Relaxed crystal structures

Cs2HfSb2 (Ibam), relaxed in r2SCAN+rVV10:
{"group": "Ibam", "cell": {"a": 8.254, "b": 15.447, "c": 7.201}, "sites": [["Cs", "8j", 0.149, 0.3487, 0], ["Hf", "4a", 0, 0, 0.25], ["Sb", "8j", 0.1817, 0.0991, 0]]}

Cs2GeSb2 (Ibam), relaxed in r2SCAN+rVV10:
{"group": "Ibam", "cell": {"a": 7.942, "b": 15.256, "c": 7.154}, "sites": [["Cs", "8j", 0.169, 0.3599, 0], ["Ge", "4a", 0, 0, 0.25], ["Sb", "8j", 0.1613, 0.0999, 0]]}

Cs2SiSb2 (C2/c), relaxed in r2SCAN+rVV10:
{"group": "I2/a", "cell": {"a": 7.015, "b": 7.921, "c": 14.904, "beta": 99.33}, "sites": [["Cs", "8f", 0.9565, 0.1587, 0.3573], ["Si", "4e", 0.25, -0.0005, 0], ["Sb", "8f", 0.0352, 0.1534, 0.1023]]}

Cs2PdSb2 (Cmcm), relaxed in r2SCAN+rVV10:
{"group": "Cmcm", "cell": {"a": 11.434, "b": 8.872, "c": 7.292}, "sites": [["Cs", "8g", 0.2961, 0.0453, 0.25], ["Pd", "4c", 0, 0.9596, 0.25], ["Sb", "8f", 0, 0.214, 0.051]]}

Cs2SiSb2 (Pccn), relaxed in r2SCAN+rVV10:
{"group": "Pccn", "cell": {"a": 7.918, "b": 14.832, "c": 7.016}, "sites": [["Cs", "8e", 0.4108, 0.6076, 0.1802], ["Si", "4c", 0.25, 0.25, 0.5746], ["Sb", "8e", 0.4042, 0.3512, 0.3243]]}

Cs2GeSb2 (C2/c), relaxed in r2SCAN+rVV10:
{"group": "I2/a", "cell": {"a": 7.153, "b": 7.948, "c": 14.883, "beta": 100.45}, "sites": [["Cs", "8f", 0.9528, 0.1599, 0.3584], ["Ge", "4e", 0.25, -0.001, 0], ["Sb", "8f", 0.0403, 0.1566, 0.1063]]}

Cs2SiSb2 (Ibam), relaxed in r2SCANh:
{"group": "Ibam", "cell": {"a": 8.021, "b": 15.35, "c": 7.049}, "sites": [["Cs", "8j", 0.1687, 0.3589, 0], ["Si", "4a", 0, 0, 0.25], ["Sb", "8j", 0.1548, 0.0957, 0]]}

Cs2ThSb2 (Ibam), relaxed in r2SCAN+rVV10:
{"group": "Ibam", "cell": {"a": 8.548, "b": 15.602, "c": 7.889}, "sites": [["Cs", "8j", 0.1437, 0.3482, 0], ["Th", "4a", 0, 0, 0.25], ["Sb", "8j", 0.1991, 0.1044, 0]]}
